Relaxed point defects in AsSe (P21/c)

Each is one defect in a periodic cell, named by the atoms that it adds and removes. Nearby atoms may have rearranged, and its site needn't be the most stable one. Unless it was free, the lattice is the bulk crystal's, which may come from another functional.

One As vacancy (As31Se32, charge +1), loosely relaxed in r2SCAN+rVV10:
63
Lattice="-4.0108 0 9.1741 -9.4989 0 -9.1831 0 -13.8814 0" pbc="T T T"
Se -7.856 -7.202 -6.539
Se -9.985 -0.279 -6.237
Se -10.662 -11.929 -5.969
As -10.068 -7.076 -5.641
Se -8.024 -3.827 -5.562
As -10.195 -4.583 -4.955
As -6.044 -9.143 -4.303
As -5.375 -1.953 -4.014
Se -8.226 -9.92 -3.728
As -6.162 -6.658 -3.557
Se -6.295 -13.728 -3.31
As -9.804 -1.685 -3.07
Se -8.375 -6.552 -2.653
Se -4.998 -10.171 -2.418
Se -6.572 -3.223 -2.379
Se -11.718 -10.197 -2.263
Se -9.867 -13.376 -2.096
Se -3.091 -13.574 -1.902
As -8.449 -8.727 -1.669
As -1.677 -8.737 -1.559
Se -5.115 -6.82 -1.405
Se -11.854 -6.841 -1.301
As -12.064 -13.491 -1.154
As -5.356 -13.647 -1.108
Se -9.995 -2.872 -1.004
Se -3.387 -3.091 -0.946
As -6.076 -8.896 -0.698
As -12.819 -8.911 -0.573
As -5.574 -2.271 -0.442
As -12.16 -2.092 -0.389
As -7.838 -11.733 0.318
As -7.381 -5.017 0.615
As -0.654 -4.914 0.622
As -1.227 -11.738 0.75
As -1.749 -0.368 0.777
Se -3.353 -10.69 0.898
Se -9.9 -10.718 0.956
As -8.201 -0.302 1.06
Se -8.342 -7.089 1.356
Se -1.621 -6.969 1.385
As -5.02 -5.172 1.605
As -11.789 -5.058 1.569
Se -3.879 -0.292 1.899
Se -10.42 -0.208 1.925
Se -6.705 -10.82 2.252
Se -8.479 -3.728 2.309
Se -1.74 -3.596 2.308
Se -5.078 -7.324 2.642
As -3.891 -11.983 2.869
As -10.319 -11.93 2.968
Se -7.181 -0.25 3.247
As -7.303 -7.213 3.507
Se -5.267 -3.953 3.651
As -7.947 -12 3.977
As -7.449 -4.719 4.223
As -3.24 -9.204 5.008
As -2.711 -1.873 5.203
Se -5.424 -9.969 5.582
As -3.381 -6.711 5.72
Se -3.636 -13.652 5.885
As -7.044 -1.877 6.211
Se -5.61 -6.593 6.577
Se -3.742 -3.137 6.941

One As vacancy (As31Se32, charge -1), loosely relaxed in r2SCAN+rVV10:
63
Lattice="-4.0108 0 9.1741 -9.4989 0 -9.1831 0 -13.8814 0" pbc="T T T"
As -7.669 -5.317 -7.216
Se -9.77 -10.568 -6.871
Se -7.691 -7.439 -6.428
As -6.431 -12.107 -6.2
Se -9.875 -0.079 -5.929
As -10.004 -5.13 -5.801
Se -8.042 -3.793 -5.335
As -10.849 -11.884 -5.204
As -6.074 -9.263 -4.267
As -5.396 -1.977 -3.956
As -6.288 -6.777 -3.667
Se -8.227 -10.068 -3.619
Se -6.35 -13.776 -3.231
As -9.797 -1.849 -3.002
Se -8.476 -6.672 -2.705
Se -4.975 -10.208 -2.352
Se -11.8 -10.169 -2.201
Se -6.461 -3.261 -2.248
Se -9.867 -13.58 -1.963
Se -3.087 -13.527 -1.977
As -8.46 -8.786 -1.609
As -1.736 -8.607 -1.541
Se -5.158 -6.81 -1.488
Se -11.866 -6.787 -1.259
As -12.075 -13.703 -1.05
As -5.299 -13.642 -1.078
Se -10.049 -3.071 -0.959
Se -3.229 -3.009 -0.972
As -6.064 -8.868 -0.686
As -12.912 -8.815 -0.541
As -5.406 -2.256 -0.359
As -12.223 -2.317 -0.339
As -8.04 -11.664 0.326
As -1.265 -11.584 0.398
As -7.335 -5.045 0.55
As -0.908 -5.175 0.78
Se -10.214 -10.9 0.927
Se -3.463 -10.844 0.95
As -8.163 -0.277 1.038
As -1.396 -0.201 1.088
Se -1.94 -7.178 1.159
Se -8.319 -7.084 1.283
As -5 -5.172 1.6
Se -10.372 -0.394 1.948
Se -3.621 -0.325 1.967
Se -6.994 -10.659 2.222
Se -8.534 -3.752 2.202
Se -1.957 -3.542 2.307
Se -5.103 -7.307 2.661
As -3.717 -12.048 3
Se -7.114 -0.146 3.192
As -7.352 -7.211 3.473
Se -5.358 -3.925 3.626
As -8.06 -11.947 3.927
As -7.539 -4.724 4.152
As -3.235 -9.153 5.031
As -2.688 -1.972 5.223
Se -5.448 -9.846 5.517
As -3.313 -6.661 5.724
Se -3.621 -13.776 5.976
As -7.02 -1.802 6.154
Se -5.564 -6.492 6.522
Se -3.755 -3.274 6.918

One As vacancy (As31Se32, charge -3), relaxed in r2SCAN+rVV10:
63
Lattice="-4.0108 0 9.1741 -9.4989 0 -9.1831 0 -13.8814 0" pbc="T T T"
Se -9.845 -10.671 -6.725
Se -7.681 -7.385 -6.231
As -6.391 -11.896 -6.107
Se -7.969 -3.776 -5.794
Se -9.886 -0.195 -5.848
As -9.875 -7.118 -5.463
As -10.95 -12.063 -5.071
As -10.034 -4.571 -4.946
As -6.156 -9.193 -4.307
As -5.271 -1.856 -4.162
As -6.25 -6.74 -3.701
Se -8.271 -10.008 -3.546
Se -6.331 -13.75 -3.313
As -9.802 -1.528 -2.744
Se -8.379 -6.571 -2.597
Se -6.433 -3.249 -2.516
Se -4.985 -10.217 -2.402
Se -11.764 -10.203 -2.253
Se -3.092 -13.494 -1.953
As -1.713 -8.741 -1.594
Se -10.228 -13.427 -1.46
As -8.397 -8.735 -1.541
Se -11.901 -6.802 -1.406
Se -5.107 -6.792 -1.445
As -5.337 -13.662 -1.138
Se -3.257 -2.995 -1.065
Se -9.836 -3.177 -0.996
As -5.966 -8.88 -0.693
As -12.858 -8.859 -0.605
As -5.471 -2.313 -0.549
As -11.992 -2.602 -0.105
As -8.197 -11.469 0.259
As -1.315 -11.652 0.507
As -7.279 -5.011 0.55
As -8.7 -0.055 0.487
As -0.913 -4.996 0.658
Se -3.53 -11.04 0.987
Se -10.236 -10.553 1.082
As -1.347 -0.302 1.138
As -11.972 -4.82 1.169
Se -8.354 -7.034 1.292
Se -1.479 -7.145 1.539
As -4.965 -5.227 1.601
Se -10.643 -0.086 1.936
Se -3.582 -0.517 1.956
Se -6.897 -10.768 2.146
Se -8.402 -3.674 2.2
Se -1.852 -3.703 2.441
Se -5.127 -7.378 2.629
As -3.783 -12.346 3.191
Se -7.293 -0.284 3.177
As -7.369 -7.199 3.458
Se -5.247 -4.003 3.658
As -7.963 -12.051 3.882
As -7.472 -4.699 4.151
As -3.249 -9.242 4.981
As -2.664 -1.836 5.43
Se -5.444 -9.995 5.553
As -3.402 -6.74 5.6
Se -3.668 -13.637 5.769
As -6.963 -1.696 6.057
Se -5.631 -6.616 6.48
Se -3.714 -3.264 7.1

One As vacancy (As31Se32, charge -2, atomic moments summing to 0.6 μB), relaxed in r2SCAN+rVV10:
63
Lattice="-4.0108 0 9.1741 -9.4989 0 -9.1831 0 -13.8814 0" pbc="T T T"
Se -9.832 -10.664 -6.733
Se -7.799 -7.265 -6.523
As -6.42 -11.946 -6.128
Se -9.888 -0.177 -5.848
Se -8.009 -3.82 -5.675
As -9.954 -7.138 -5.597
As -10.961 -12.048 -5.088
As -10.125 -4.61 -4.944
As -6.076 -9.173 -4.293
As -5.276 -1.853 -4.124
Se -8.235 -9.95 -3.636
As -6.158 -6.686 -3.588
Se -6.347 -13.75 -3.289
As -9.783 -1.523 -2.76
Se -8.347 -6.554 -2.641
Se -6.433 -3.246 -2.484
Se -4.975 -10.191 -2.419
Se -11.765 -10.212 -2.253
Se -3.096 -13.468 -1.94
As -8.408 -8.723 -1.598
As -1.717 -8.745 -1.623
Se -10.242 -13.458 -1.437
Se -5.075 -6.809 -1.432
Se -11.873 -6.836 -1.321
As -5.338 -13.658 -1.121
Se -9.816 -3.228 -1.047
Se -3.26 -2.975 -1.022
As -6.005 -8.892 -0.695
As -12.886 -8.906 -0.597
As -5.481 -2.301 -0.517
As -11.944 -2.686 -0.143
As -8.218 -11.5 0.235
As -1.302 -11.636 0.497
As -8.686 -0.087 0.497
As -7.307 -5.004 0.6
As -0.856 -5.019 0.652
Se -3.525 -11.028 0.969
Se -10.281 -10.626 1.046
As -1.347 -0.28 1.132
Se -8.316 -7.066 1.326
As -11.948 -4.99 1.382
Se -1.628 -7.128 1.473
As -4.972 -5.173 1.625
Se -3.59 -0.513 1.926
Se -10.626 -0.154 1.944
Se -6.945 -10.771 2.13
Se -8.437 -3.692 2.254
Se -1.819 -3.687 2.391
Se -5.081 -7.334 2.651
As -3.789 -12.345 3.163
Se -7.304 -0.285 3.176
As -7.316 -7.196 3.496
Se -5.248 -3.947 3.668
As -7.99 -12.06 3.873
As -7.451 -4.696 4.189
As -3.225 -9.203 4.992
As -2.624 -1.822 5.387
Se -5.434 -9.955 5.501
Se -3.642 -13.64 5.73
As -3.36 -6.709 5.679
As -6.97 -1.682 6.095
Se -5.599 -6.588 6.515
Se -3.721 -3.206 7.108

One Se vacancy (As32Se31, charge +2), relaxed in r2SCAN+rVV10:
63
Lattice="-4.0108 0 9.1741 -9.4989 0 -9.1831 0 -13.8814 0" pbc="T T T"
Se -7.83 -7.329 -6.549
As -6.536 -11.904 -6.298
Se -9.969 -13.827 -5.987
As -10.034 -7.259 -5.642
Se -8.034 -3.944 -5.551
As -10.175 -4.776 -4.912
As -11.389 -12.303 -4.828
As -6.061 -9.16 -4.232
As -5.314 -1.822 -3.97
Se -8.239 -9.922 -3.639
As -6.166 -6.664 -3.557
Se -6.306 -13.646 -3.177
As -9.607 -1.876 -2.976
Se -8.377 -6.537 -2.647
Se -6.379 -3.228 -2.354
Se -11.83 -10.231 -2.338
Se -5.013 -10.135 -2.321
Se -9.662 -13.55 -1.998
Se -3.26 -13.222 -1.923
As -8.457 -8.685 -1.601
As -1.795 -8.739 -1.628
Se -5.115 -6.759 -1.402
Se -11.932 -6.935 -1.299
As -11.801 -13.618 -0.981
Se -9.948 -3.087 -0.953
Se -3.195 -2.819 -0.954
As -5.482 -13.623 -0.944
As -12.97 -8.984 -0.619
As -6.069 -8.813 -0.634
As -5.464 -2.259 -0.395
As -12.087 -2.226 -0.383
As -1.546 -12.602 -0.119
As -8.071 -11.534 0.291
As -0.66 -5.059 0.655
As -7.406 -4.926 0.654
Se -10.242 -10.701 0.862
Se -2.809 -10.994 1.042
As -8.237 -0.134 0.995
As -1.684 -0.803 1.278
Se -1.612 -7.128 1.394
Se -8.383 -6.978 1.392
As -11.789 -5.172 1.586
As -5.037 -5.091 1.61
Se -10.485 -0.215 1.843
Se -3.926 -0.529 2.072
Se -7.015 -10.555 2.179
Se -8.486 -3.593 2.326
Se -1.791 -3.823 2.382
Se -5.123 -7.227 2.67
As -3.893 -12.167 2.873
Se -7.274 -0.022 3.192
As -7.345 -7.095 3.548
Se -5.272 -3.861 3.662
As -8.165 -11.778 3.868
As -7.459 -4.587 4.242
As -3.337 -9.18 4.94
As -2.449 -2.044 5.183
Se -5.536 -9.928 5.479
As -3.429 -6.709 5.713
Se -3.335 -13.742 5.837
As -6.963 -1.606 6.205
Se -5.661 -6.575 6.553
Se -3.709 -3.129 6.88

One Se vacancy (As32Se31, charge +1, atomic moments summing to 0.5 μB), loosely relaxed in r2SCAN+rVV10:
63
Lattice="-4.0108 0 9.1741 -9.4989 0 -9.1831 0 -13.8814 0" pbc="T T T"
Se -7.891 -7.287 -6.54
Se -9.992 -13.775 -5.872
As -10.11 -7.148 -5.667
Se -8.047 -3.907 -5.554
As -10.239 -4.647 -4.996
As -11.402 -12.272 -4.679
As -6.088 -9.178 -4.297
As -5.451 -1.955 -4.015
Se -8.27 -9.94 -3.71
As -6.202 -6.69 -3.579
Se -6.351 -13.728 -3.3
As -9.64 -1.882 -2.995
Se -8.413 -6.574 -2.666
Se -5.032 -10.191 -2.41
Se -6.501 -3.228 -2.291
Se -11.841 -10.227 -2.217
Se -3.066 -13.539 -2.085
Se -9.692 -13.572 -1.979
As -8.48 -8.737 -1.651
As -1.817 -8.762 -1.564
Se -5.145 -6.819 -1.431
As -5.28 -13.595 -1.161
Se -11.948 -6.923 -1.223
As -11.839 -13.655 -0.951
Se -9.973 -3.111 -0.977
Se -3.283 -2.999 -1
As -6.09 -8.894 -0.702
As -12.999 -8.973 -0.524
As -12.115 -2.265 -0.389
As -5.447 -2.202 -0.41
As -1.352 -11.886 0.195
As -8.005 -11.633 0.273
As -7.385 -5.009 0.633
As -0.637 -4.967 0.593
Se -10.181 -10.795 0.825
As -8.2 -0.23 0.995
As -1.539 -0.262 1.149
Se -8.367 -7.065 1.369
Se -1.639 -7.011 1.352
Se -2.818 -10.577 1.494
As -5.014 -5.18 1.597
As -11.795 -5.137 1.583
Se -10.453 -0.286 1.842
Se -3.801 -0.274 1.909
Se -6.984 -10.646 2.176
Se -8.47 -3.698 2.321
Se -1.747 -3.653 2.263
Se -5.109 -7.322 2.66
As -10.508 -11.974 2.857
As -3.902 -12.06 3.043
Se -7.237 -0.117 3.184
As -7.334 -7.194 3.526
Se -5.255 -3.949 3.635
As -8.139 -11.881 3.867
As -7.439 -4.702 4.229
As -3.328 -9.168 5.052
As -2.488 -2.025 5.177
Se -5.526 -9.944 5.547
As -3.444 -6.703 5.793
Se -3.398 -13.757 5.905
As -7.079 -1.849 6.086
Se -5.686 -6.595 6.611
Se -3.736 -3.141 6.863

One interstitial As atom (As33Se32, charge +1), relaxed in r2SCAN+rVV10:
65
Lattice="-4.0108 0 9.1741 -9.4989 0 -9.1831 0 -13.8814 0" pbc="T T T"
Se -9.819 -10.595 -7.237
Se -7.918 -7.309 -6.501
As -6.481 -12.235 -6.24
Se -10.003 -0.047 -6.179
As -10.113 -7.124 -5.568
Se -7.979 -3.918 -5.579
As -10.872 -11.797 -5.468
As -10.157 -4.609 -4.901
As -6.1 -9.204 -4.219
As -5.235 -2.14 -3.976
Se -8.315 -9.917 -3.713
As -6.192 -6.718 -3.483
As -9.916 -1.615 -3.423
Se -6.284 -0.069 -3.393
Se -9.612 -13.141 -2.888
Se -8.422 -6.573 -2.628
Se -5.147 -10.256 -2.294
Se -11.825 -10.17 -2.344
Se -6.491 -3.34 -2.329
Se -3.142 -13.616 -1.941
As -8.575 -8.739 -1.64
As -1.743 -8.647 -1.571
Se -11.904 -6.755 -1.478
Se -5.186 -6.907 -1.319
As -5.391 -13.734 -1.163
Se -9.93 -2.522 -1.091
Se -3.32 -3.106 -0.841
As -12.839 -8.801 -0.673
As -12.531 -13.829 -0.619
As -10.013 -13.718 -0.605
As -6.243 -8.947 -0.615
As -12.25 -2.43 -0.362
As -5.53 -2.329 -0.399
As -1.547 -11.594 0.16
As -7.694 -11.803 0.585
As -7.422 -5.032 0.566
Se -10.064 -11.283 0.691
As -0.733 -4.976 0.702
Se -3.658 -10.765 0.885
As -1.689 -0.197 0.886
Se -8.427 -7.073 1.328
Se -1.693 -7.019 1.47
As -7.838 -0.392 1.48
As -11.836 -5.188 1.573
As -5.062 -5.181 1.571
Se -3.855 -0.275 1.928
Se -8.517 -3.721 2.25
Se -10.161 -0.612 2.239
Se -1.748 -3.623 2.401
Se -7.138 -10.555 2.5
Se -5.169 -7.329 2.613
As -3.805 -11.978 2.934
As -7.391 -7.2 3.489
Se -5.328 -3.939 3.602
Se -6.996 -0.013 3.652
As -8.274 -11.898 4.148
As -7.504 -4.715 4.181
As -3.387 -9.205 4.928
As -2.884 -1.723 5.215
Se -5.564 -9.914 5.584
As -3.48 -6.702 5.557
Se -3.655 -13.609 6.285
As -6.962 -1.941 6.288
Se -5.674 -6.523 6.498
Se -3.679 -3.287 6.836

One interstitial As atom (As33Se32, charge +3), relaxed in r2SCAN+rVV10:
65
Lattice="-4.0108 0 9.1741 -9.4989 0 -9.1831 0 -13.8814 0" pbc="T T T"
Se -9.804 -10.609 -6.939
Se -7.843 -7.209 -6.606
As -6.85 -12.268 -6.229
Se -9.97 -0.139 -6.011
As -10.073 -7.12 -5.731
Se -8.065 -3.84 -5.531
As -10.908 -11.933 -5.278
As -10.24 -4.639 -4.996
As -6.183 -9.147 -4.362
As -5.286 -2.048 -4.011
Se -8.372 -9.929 -3.795
As -6.302 -6.646 -3.648
Se -6.23 -13.783 -3.339
As -9.815 -1.779 -3.04
Se -8.507 -6.483 -2.724
Se -5.103 -10.247 -2.497
Se -6.527 -3.173 -2.318
Se -11.722 -10.217 -2.238
Se -9.918 -13.493 -2.021
Se -3.055 -13.495 -1.962
As -8.775 -8.671 -1.808
Se -5.216 -6.812 -1.473
As -12.143 -13.645 -1.136
Se -11.82 -6.853 -1.132
As -5.219 -13.636 -0.995
As -6.32 -8.858 -1.009
Se -10.062 -3.019 -1.012
Se -3.265 -3.037 -0.97
As -12.877 -8.938 -0.553
As -12.258 -2.265 -0.461
As -5.439 -2.255 -0.397
As -8.269 -11.797 0.291
As -1.239 -11.633 0.306
As -0.667 -4.899 0.602
Se -3.448 -10.871 0.8
As -7.325 -5.275 0.772
As -1.447 -0.247 0.993
Se -10.305 -10.874 1.083
As -8.387 -0.362 1.073
Se -1.622 -6.997 1.302
As -5.951 -8.964 1.451
As -11.821 -5.019 1.568
As -4.972 -4.849 1.695
Se -7.889 -7.451 1.759
Se -3.704 -0.317 1.844
Se -10.616 -0.513 1.874
Se -6.871 -11.079 2.14
Se -1.768 -3.619 2.286
Se -8.672 -4.195 2.411
As -3.739 -12.037 2.882
Se -4.657 -6.777 3.117
Se -7.388 -0.127 3.279
Se -5.414 -3.379 3.511
As -8.739 -12.334 4.337
As -6.736 -6.918 4.317
As -7.345 -4.456 4.377
As -3.097 -9.119 5.019
As -2.672 -1.91 5.14
Se -5.349 -9.839 5.442
As -3.143 -6.628 5.819
Se -3.67 -13.736 5.883
As -6.958 -1.794 6.195
Se -5.444 -6.474 6.624
Se -3.771 -3.241 6.799
As -5.672 -8.744 7.535

One interstitial As atom (As33Se32, charge -1), loosely relaxed in r2SCAN+rVV10:
65
Lattice="-4.0108 0 9.1741 -9.4989 0 -9.1831 0 -13.8814 0" pbc="T T T"
Se -9.712 -10.633 -6.856
Se -8.017 -7.077 -6.347
As -6.387 -12.047 -6.095
Se -7.833 -3.332 -6.076
Se -9.792 -0.145 -6.003
As -10.35 -7.198 -5.76
As -10.786 -11.993 -5.187
As -11.089 -4.91 -5.066
As -6.111 -9.192 -4.228
As -8.928 -4.177 -4.146
As -5.205 -1.92 -4.03
Se -8.231 -10.083 -3.629
As -6.342 -6.731 -3.457
As -9.614 -1.877 -3.258
Se -6.288 -13.81 -3.242
Se -8.541 -6.781 -2.502
Se -11.779 -10.187 -2.375
Se -5.009 -10.226 -2.36
Se -6.262 -3.28 -2.342
Se -3.047 -13.426 -1.95
Se -9.638 -13.216 -1.643
As -8.486 -8.967 -1.52
As -1.785 -8.934 -1.537
Se -12.051 -6.82 -1.439
Se -5.222 -6.893 -1.338
As -5.27 -13.657 -1.083
Se -9.757 -2.918 -1.063
As -11.851 -13.573 -0.995
Se -3.075 -2.924 -1.006
As -12.883 -8.927 -0.666
As -6.098 -9.008 -0.621
As -5.286 -2.276 -0.409
As -11.93 -2.231 -0.416
As -1.231 -11.608 0.401
As -8.082 -11.54 0.403
As -7.338 -5.012 0.511
As -0.677 -5.017 0.499
As -8.195 -0.119 0.929
Se -3.429 -10.888 1.004
As -1.325 -0.23 1.013
Se -10.214 -10.719 1.115
Se -1.693 -7.084 1.196
Se -8.423 -7.02 1.282
As -11.849 -5.104 1.479
As -5.016 -5.2 1.566
Se -3.541 -0.396 1.921
Se -10.354 -0.288 1.965
Se -8.408 -3.621 2.119
Se -1.783 -3.634 2.098
Se -6.962 -10.573 2.352
Se -5.204 -7.336 2.629
As -3.663 -12.156 3.023
Se -7.089 -0.133 3.17
As -7.444 -7.144 3.456
Se -5.279 -3.949 3.595
As -7.997 -11.964 3.98
As -7.508 -4.624 4.091
As -3.429 -9.253 4.933
As -2.538 -1.99 5.188
Se -5.548 -10.121 5.576
As -3.74 -6.775 5.645
Se -3.343 -13.744 5.967
As -6.866 -1.661 6.138
Se -5.923 -6.768 6.602
Se -3.582 -3.247 6.927

One interstitial As atom (As33Se32, charge -3), relaxed in r2SCAN+rVV10:
65
Lattice="-4.0108 0 9.1741 -9.4989 0 -9.1831 0 -13.8814 0" pbc="T T T"
Se -10.24 -10.429 -6.859
Se -7.716 -7.481 -6.219
Se -10.04 -0.028 -5.982
Se -7.892 -3.848 -5.883
As -9.922 -7.12 -5.511
As -11.166 -11.927 -5.264
As -10.01 -4.54 -5.078
As -6.162 -9.251 -4.198
As -5.395 -1.884 -3.988
As -6.292 -6.773 -3.723
Se -8.322 -10.009 -3.513
Se -6.286 -13.728 -3.146
As -9.725 -1.708 -3.045
Se -8.434 -6.529 -2.657
Se -11.733 -10.19 -2.422
Se -6.494 -3.26 -2.361
Se -9.719 -13.362 -2.152
Se -5.067 -10.183 -2.216
Se -2.997 -13.637 -1.944
As -8.503 -8.661 -1.565
As -1.664 -8.785 -1.464
Se -11.883 -6.819 -1.479
Se -5.195 -6.735 -1.429
As -11.899 -13.824 -1.211
Se -3.282 -3.163 -1
Se -9.772 -3.037 -1.024
As -5.154 -13.734 -0.904
As -12.733 -8.927 -0.645
As -6.123 -8.772 -0.606
As -5.441 -2.355 -0.395
As -11.983 -2.689 -0.132
As -1.768 -11.4 0.313
As -12.68 -12.171 0.384
As -7.534 -11.522 0.629
As -7.346 -4.977 0.614
As -0.808 -5.038 0.561
Se -9.808 -10.839 0.7
As -1.087 -13.756 0.827
As -11.893 -4.976 1.122
Se -4.055 -10.765 1.191
As -7.745 -0.147 1.306
Se -8.441 -6.979 1.369
Se -1.49 -7.139 1.477
As -5.006 -5.205 1.614
Se -10.094 -0.377 1.684
Se -3.895 -0.524 1.873
Se -8.415 -3.617 2.29
Se -1.745 -3.633 2.257
As -10.589 -12.107 2.582
Se -5.182 -7.358 2.633
Se -7.018 -10.505 2.706
As -4.069 -12.336 2.988
As -7.402 -7.156 3.52
Se -7.161 -13.827 3.596
Se -5.244 -3.968 3.661
As -8.447 -11.848 4.109
As -7.451 -4.664 4.221
As -3.403 -9.248 4.915
As -2.645 -1.971 5.313
As -3.492 -6.764 5.573
Se -5.529 -10.048 5.684
Se -3.654 -13.749 5.879
As -7.036 -1.905 6.16
Se -5.679 -6.654 6.525
Se -3.602 -3.395 7.006

One interstitial As atom (As33Se32, charge +2, atomic moments summing to 0.6 μB), relaxed in r2SCAN+rVV10:
65
Lattice="-4.0108 0 9.1741 -9.4989 0 -9.1831 0 -13.8814 0" pbc="T T T"
Se -9.832 -10.593 -6.925
Se -7.849 -7.219 -6.612
As -6.739 -12.219 -6.297
Se -9.945 -0.11 -5.982
As -10.054 -7.132 -5.687
Se -8.028 -3.859 -5.549
As -10.9 -11.916 -5.246
As -10.186 -4.653 -4.953
As -6.113 -9.065 -4.441
As -5.335 -2.002 -4.003
Se -8.269 -9.904 -3.81
As -6.158 -6.648 -3.483
Se -6.267 -13.732 -3.383
As -9.831 -1.805 -3.052
Se -4.934 -10.249 -2.748
Se -8.383 -6.55 -2.625
Se -11.785 -10.234 -2.264
Se -6.541 -3.166 -2.292
Se -9.933 -13.525 -2.023
Se -3.087 -13.442 -1.98
As -8.54 -8.757 -1.734
As -1.71 -8.71 -1.624
Se -5.136 -6.996 -1.327
Se -11.83 -6.887 -1.161
As -12.153 -13.663 -1.122
As -5.303 -13.547 -1.127
Se -10.088 -3.052 -1.027
As -6.129 -9.134 -0.902
Se -3.306 -2.96 -0.942
As -12.91 -8.955 -0.573
As -12.274 -2.285 -0.455
As -5.489 -2.157 -0.402
As -8.221 -11.896 0.223
As -1.311 -11.611 0.338
As -0.706 -4.909 0.635
As -7.323 -5.224 0.717
Se -10.281 -10.925 0.929
Se -3.514 -10.868 0.877
As -8.417 -0.463 0.988
As -1.462 -0.226 1.037
Se -1.643 -7.001 1.362
As -11.836 -5.046 1.547
As -4.996 -4.767 1.644
As -6.056 -8.902 1.819
Se -7.955 -7.344 1.852
Se -10.633 -0.504 1.861
Se -3.698 -0.32 1.91
Se -6.988 -11.168 2.166
Se -8.654 -4.069 2.322
Se -1.758 -3.628 2.349
As -3.754 -12.053 2.958
Se -4.713 -6.728 3.031
Se -7.38 -0.302 3.174
Se -5.423 -3.343 3.506
As -8.514 -12.279 4.11
As -6.816 -6.85 4.238
As -7.397 -4.379 4.333
As -3.175 -9.137 5.008
As -2.693 -1.929 5.146
Se -5.432 -9.814 5.463
As -3.186 -6.647 5.815
Se -3.679 -13.755 5.895
As -7.007 -1.747 6.203
Se -5.468 -6.452 6.623
Se -3.796 -3.252 6.806

One interstitial As atom (As33Se32, charge -2, atomic moments summing to 0.6 μB), loosely relaxed in r2SCAN+rVV10:
65
Lattice="-4.0108 0 9.1741 -9.4989 0 -9.1831 0 -13.8814 0" pbc="T T T"
Se -10.195 -10.478 -6.912
Se -7.899 -7.331 -6.517
Se -10.047 -0.048 -5.958
As -10.114 -7.106 -5.679
Se -7.974 -3.899 -5.66
As -11.115 -11.925 -5.243
As -10.183 -4.56 -5.066
As -6.06 -9.186 -4.209
As -5.374 -1.928 -3.964
Se -8.267 -9.915 -3.676
As -6.18 -6.681 -3.557
Se -6.307 -13.758 -3.17
As -9.694 -1.779 -3.085
Se -8.404 -6.511 -2.687
Se -11.715 -10.207 -2.419
Se -5.069 -10.18 -2.263
Se -6.461 -3.266 -2.299
Se -9.637 -13.478 -2.073
Se -3.013 -13.6 -1.974
As -8.523 -8.664 -1.651
As -1.658 -8.821 -1.457
Se -11.871 -6.845 -1.415
Se -5.166 -6.789 -1.385
As -11.847 -13.796 -1.149
As -5.188 -13.702 -0.983
Se -9.848 -3.074 -1.038
Se -3.237 -3.109 -0.973
As -12.739 -8.977 -0.636
As -6.184 -8.841 -0.619
As -5.399 -2.315 -0.363
As -12.041 -2.485 -0.334
As -1.843 -11.423 0.289
As -12.761 -12.153 0.513
As -0.615 -4.98 0.542
As -7.556 -11.589 0.583
Se -9.826 -10.905 0.647
As -7.418 -4.982 0.666
As -1.178 -13.789 0.857
Se -4.061 -10.764 1.237
Se -1.65 -7.021 1.343
As -7.805 -0.209 1.28
Se -8.391 -7.047 1.413
As -11.788 -5.159 1.473
As -5.042 -5.137 1.603
Se -10.147 -0.424 1.742
Se -3.853 -0.506 1.938
Se -1.68 -3.578 2.175
Se -8.474 -3.673 2.377
As -10.61 -12.115 2.565
Se -7.016 -10.548 2.645
Se -5.109 -7.309 2.625
As -4.04 -12.335 3.048
Se -7.162 -13.865 3.552
As -7.308 -7.186 3.556
Se -5.254 -3.912 3.644
As -8.424 -11.871 4.069
As -7.414 -4.698 4.277
As -3.386 -9.222 4.937
As -2.575 -1.924 5.202
As -3.474 -6.732 5.641
Se -5.513 -10.048 5.665
Se -3.575 -13.747 5.959
As -7.014 -1.887 6.161
Se -5.667 -6.649 6.56
Se -3.625 -3.315 6.893

One interstitial Se atom (As32Se33, charge +2), loosely relaxed in r2SCAN+rVV10:
65
Lattice="-4.0108 0 9.1741 -9.4989 0 -9.1831 0 -13.8814 0" pbc="T T T"
Se -9.796 -10.686 -6.634
Se -7.733 -6.99 -6.461
As -6.547 -12.345 -6.285
Se -9.986 -0.167 -5.834
As -10.022 -7.188 -5.625
Se -8.142 -3.797 -5.54
As -11.01 -12.013 -5.069
As -10.266 -4.714 -4.92
As -5.706 -8.888 -4.214
As -5.435 -1.894 -3.969
Se -7.716 -9.991 -3.602
As -6.139 -6.461 -3.415
Se -6.399 -13.687 -3.264
As -9.897 -1.942 -3.064
Se -8.393 -6.634 -2.647
Se -6.545 -3.128 -2.258
Se -11.664 -10.194 -2.203
Se -4.655 -9.847 -2.221
Se -9.961 -13.683 -1.984
Se -3.102 -13.438 -2.008
As -2.254 -9.065 -1.842
As -8.312 -8.787 -1.606
Se -11.858 -6.698 -1.337
Se -5.137 -6.55 -1.235
As -12.2 -13.793 -1.121
As -5.313 -13.527 -1.126
Se -10.128 -3.165 -1.016
Se -3.297 -2.924 -0.963
As -12.668 -8.794 -0.498
As -12.312 -2.407 -0.453
As -6.103 -8.561 -0.381
As -5.464 -2.135 -0.374
As -8.036 -11.928 0.149
As -1.204 -11.586 0.531
Se -10.4 -11.477 0.603
As -7.284 -4.879 0.573
As -0.825 -4.988 0.66
Se -3.414 -10.823 1.006
As -8.143 -0.485 1.047
As -1.409 -0.218 1.141
Se -8.063 -7.073 1.186
Se -10.992 -9.095 1.311
Se -1.529 -7.151 1.409
As -11.941 -4.875 1.504
As -4.966 -4.907 1.642
Se -3.674 -0.345 1.91
Se -7.238 -10.7 2.01
Se -10.378 -0.632 1.951
Se -8.611 -3.825 2.262
Se -1.881 -3.739 2.399
Se -4.897 -7.104 2.656
As -3.814 -12.107 2.983
Se -7.12 -0.15 3.177
As -7.138 -7.166 3.446
Se -5.406 -3.755 3.68
As -8.193 -11.983 3.803
As -7.517 -4.719 4.188
As -3.323 -9.211 5.131
As -2.774 -2.053 5.156
Se -5.516 -10.15 5.344
As -3.68 -6.751 5.835
Se -3.738 -13.876 5.917
As -7.068 -1.725 6.157
Se -5.966 -6.751 6.623
Se -3.869 -3.379 6.82
